Relaxed structures: Fm-3m Ag(111) on P63/mcm Ti5Si3(0001)

7 cells of Ag(111) on 1 of Ti5Si3(0001), with [2-31] along [11-20]; the film is strained by −2.6% and −2.6% in the plane and +2.2% along its normal. The learned potential PET-MAD placed the film on the substrate, for up to three pairs of terminations. DFT then relaxed up to 6 Å on each side of the interface, with the rest of the substrate held and the rest of the film rigid, and the same atoms of each slab alone.

The interface (Ag35Si15Ti25), relaxed in r2SCAN+rVV10:
75
Lattice="7.44 0 0 -3.72 6.4432 0 0 0 38.4" pbc="T T F"
Si 2.897 0.001 7.675
Si -1.446 2.507 7.676
Si 2.274 3.939 7.677
Ti 5.627 0.003 7.775
Ti 0.911 1.574 7.771
Ti -2.811 4.874 7.775
Ti 3.72 2.148 8.741
Ti -0.001 4.296 8.74
Si 4.505 0 10.159
Ti -0.922 1.597 10.196
Si 1.468 2.542 10.157
Si -2.252 3.9 10.159
Ti 2.799 4.844 10.197
Ti -1.875 6.442 10.194
Ti 3.72 2.148 11.429
Ti 0 4.295 11.428
Si 2.918 0 12.709
Ti 5.58 0 12.709
Ti 0.93 1.611 12.709
Si -1.459 2.527 12.709
Si 2.261 3.916 12.709
Ti -2.79 4.832 12.709
Ti 3.72 2.147 13.986
Ti -0.001 4.295 13.99
Ti 1.849 0.003 15.256
Si 4.509 0 15.255
Ti 6.514 1.602 15.257
Si 1.464 2.539 15.253
Si -2.253 3.907 15.254
Ti 2.796 4.841 15.256
Ti 3.721 2.149 16.547
Ti 0.001 4.296 16.56
Ti 0.918 1.612 17.714
Ti -2.784 4.843 17.714
Ti 1.864 6.432 17.715
Si 2.947 0.01 17.798
Si 5.958 2.55 17.8
Si 2.255 3.887 17.8
Ti 3.719 2.145 19.081
Ti 0.002 4.298 19.091
Ag 1.689 0.203 20.128
Ag 6.417 1.365 20.12
Ag 3.048 4.867 20.139
Ag 1.111 2.853 21.114
Ag -1.796 4.044 21.115
Ag 0.683 6.015 21.1
Ag 3.712 2.176 21.636
Ag -0.009 0.019 22.496
Ag -0.583 2.77 23.408
Ag 1.62 4.584 23.387
Ag -1.05 5.587 23.391
Ag 4.908 0.871 23.632
Ag 1.998 1.778 23.64
Ag 4.241 3.856 23.638
Ag 3.179 0.63 25.909
Ag 0.522 1.55 25.909
Ag 5.305 2.471 25.909
Ag 2.648 3.391 25.909
Ag -0.009 4.312 25.909
Ag -2.666 5.232 25.909
Ag 2.117 6.153 25.909
Ag 1.582 0.327 28.309
Ag 6.364 1.247 28.309
Ag 3.707 2.168 28.309
Ag 1.05 3.088 28.309
Ag -1.607 4.009 28.309
Ag 3.176 4.929 28.309
Ag 0.519 5.849 28.309
Ag -0.01 0.019 30.724
Ag 4.772 0.939 30.724
Ag 2.115 1.86 30.724
Ag -0.542 2.78 30.724
Ag 4.241 3.701 30.724
Ag 1.584 4.621 30.724
Ag -1.073 5.542 30.724

The strained slab of Fm-3m Ag(111) alone (Ag35), relaxed in r2SCAN+rVV10:
35
Lattice="7.44 0 0 -3.72 6.4432 0 0 0 23.04" pbc="T T F"
Ag 1.591 0.34 6.705
Ag 6.374 1.262 6.703
Ag 3.715 2.182 6.705
Ag 1.06 3.103 6.705
Ag -1.596 4.021 6.707
Ag 3.185 4.943 6.702
Ag 0.528 5.865 6.705
Ag -0.003 0.032 9.122
Ag 4.783 0.955 9.124
Ag 2.122 1.873 9.127
Ag -0.533 2.794 9.129
Ag 4.25 3.713 9.127
Ag 1.593 4.634 9.127
Ag -1.064 5.555 9.128
Ag 3.185 0.642 11.523
Ag 0.528 1.563 11.523
Ag 5.311 2.483 11.523
Ag 2.654 3.404 11.523
Ag -0.003 4.324 11.523
Ag -2.661 5.245 11.523
Ag 2.122 6.165 11.523
Ag 1.587 0.339 13.923
Ag 6.37 1.26 13.923
Ag 3.713 2.18 13.923
Ag 1.056 3.101 13.923
Ag -1.601 4.021 13.923
Ag 3.182 4.942 13.923
Ag 0.524 5.862 13.923
Ag -0.005 0.031 16.338
Ag 4.778 0.952 16.338
Ag 2.121 1.872 16.338
Ag -0.536 2.793 16.338
Ag 4.247 3.713 16.338
Ag 1.59 4.634 16.338
Ag -1.068 5.554 16.338

The interface (Ag35Si15Ti25), relaxed in r2SCAN+rVV10:
75
Lattice="7.44 0 0 -3.72 6.4432 0 0 0 38.4" pbc="T T F"
Ti 3.717 2.154 7.571
Ti -0.004 4.294 7.57
Si 2.938 0.001 8.745
Si 2.251 3.902 8.747
Si -1.47 2.546 8.75
Ti 5.593 0.002 8.99
Ti 0.925 1.598 8.989
Ti -2.797 4.849 8.989
Ti 3.72 2.147 10.067
Ti -0.001 4.296 10.067
Ti -0.928 1.607 11.369
Si 1.461 2.529 11.409
Si -2.259 3.912 11.409
Ti 2.793 4.834 11.37
Ti -1.861 6.441 11.369
Si 0.801 6.442 11.41
Ti 3.72 2.148 12.646
Ti -0.001 4.295 12.646
Si 2.918 0 13.924
Ti 5.58 0 13.924
Ti 0.93 1.611 13.924
Si -1.459 2.527 13.924
Si 2.261 3.916 13.924
Ti -2.79 4.832 13.924
Ti 3.72 2.148 15.199
Ti 0.002 4.296 15.213
Ti 1.854 0.006 16.475
Ti 6.507 1.602 16.476
Si 1.46 2.548 16.465
Si -2.242 3.905 16.464
Ti 2.798 4.833 16.475
Si 0.783 6.433 16.466
Ti 3.72 2.148 17.807
Ti 0 4.296 17.93
Ti 0.915 1.607 18.862
Ti -2.786 4.851 18.859
Ti 1.876 6.434 18.863
Si 2.937 0.022 19.017
Si 5.954 2.532 19.017
Si 2.272 3.892 19.018
Ag 3.721 2.144 20.714
Ag 1.575 0.267 21.271
Ag 6.42 1.229 21.272
Ag 1.096 3.093 21.304
Ag -1.583 3.948 21.299
Ag 3.167 4.943 21.271
Ag 0.495 5.838 21.3
Ag 4.778 0.934 23.602
Ag 2.149 1.83 23.608
Ag 4.239 3.658 23.603
Ag -0.514 2.753 23.687
Ag 1.59 4.61 23.686
Ag -1.072 5.503 23.687
Ag 3.721 6.435 23.682
Ag 3.184 0.599 26.056
Ag 0.526 1.519 26.056
Ag 5.309 2.439 26.056
Ag 2.652 3.36 26.056
Ag -0.005 4.28 26.056
Ag -2.662 5.201 26.056
Ag 2.121 6.121 26.056
Ag 1.586 0.296 28.456
Ag 6.369 1.216 28.456
Ag 3.712 2.137 28.456
Ag 1.054 3.057 28.456
Ag -1.603 3.977 28.456
Ag 3.18 4.898 28.456
Ag 0.523 5.818 28.456
Ag 4.777 0.908 30.871
Ag 2.12 1.829 30.871
Ag -0.538 2.749 30.871
Ag 4.245 3.669 30.871
Ag 1.588 4.59 30.871
Ag -1.069 5.51 30.871
Ag 3.714 6.431 30.871

The interface (Ag35Si15Ti25), relaxed in r2SCAN+rVV10:
75
Lattice="7.44 0 0 -3.72 6.4432 0 0 0 38.4" pbc="T T F"
Ti 3.716 2.153 7.377
Si 2.938 0.02 8.53
Si 5.954 2.535 8.53
Si 2.268 3.892 8.535
Ti 5.614 0.019 8.762
Ti 0.928 1.572 8.762
Ti 4.617 4.86 8.763
Ti -0.003 4.296 9.707
Ti 3.721 2.148 9.859
Ti 1.859 0.005 11.124
Ti 6.507 1.605 11.123
Si 1.445 2.544 11.149
Si -2.24 3.919 11.149
Ti 2.797 4.831 11.124
Si 0.795 6.422 11.149
Ti 3.719 2.148 12.398
Ti -0.001 4.295 12.4
Si 2.918 0 13.674
Ti 5.58 0 13.674
Ti 0.93 1.611 13.674
Si -1.459 2.527 13.674
Si 2.261 3.916 13.674
Ti -2.79 4.832 13.674
Ti 0.001 4.295 14.936
Ti 3.719 2.148 14.962
Si 4.517 0.003 16.208
Ti -0.923 1.611 16.241
Si 1.466 2.531 16.213
Si 5.179 3.91 16.209
Ti 2.789 4.84 16.237
Ti -1.865 6.438 16.236
Ti -0.001 4.296 17.491
Ti 3.724 2.147 17.557
Ti 5.58 0.014 18.664
Ti 0.946 1.606 18.672
Ti 4.639 4.821 18.67
Si 2.936 0.002 18.782
Si -1.468 2.544 18.788
Si 2.253 3.898 18.782
Ti 3.724 2.146 20.135
Ag 0.001 4.303 20.143
Ag 1.626 0.022 21.117
Ag 6.612 1.387 21.106
Ag 2.934 5.021 21.112
Ag 1.54 2.697 21.639
Ag -2.15 3.756 21.64
Ag 0.621 6.431 21.645
Ag 3.729 2.153 23.468
Ag 5.876 0.351 23.872
Ag 1.097 1.199 23.877
Ag -0.987 3.034 23.931
Ag 1.61 4.071 23.93
Ag 4.223 4.915 23.87
Ag -0.587 5.8 23.934
Ag 0.017 0.022 26.278
Ag 2.674 0.943 26.278
Ag 5.331 1.863 26.278
Ag 0.548 2.784 26.278
Ag 3.206 3.704 26.278
Ag -1.577 4.625 26.278
Ag 1.08 5.545 26.278
Ag 4.27 0.631 28.678
Ag -0.513 1.551 28.678
Ag 2.144 2.472 28.678
Ag 4.801 3.392 28.678
Ag 0.019 4.313 28.678
Ag 2.676 5.233 28.678
Ag -2.107 6.154 28.678
Ag 5.864 0.327 31.093
Ag 1.081 1.247 31.093
Ag 3.739 2.168 31.093
Ag -1.044 3.088 31.093
Ag 1.613 4.008 31.093
Ag 4.27 4.929 31.093
Ag -0.513 5.849 31.093
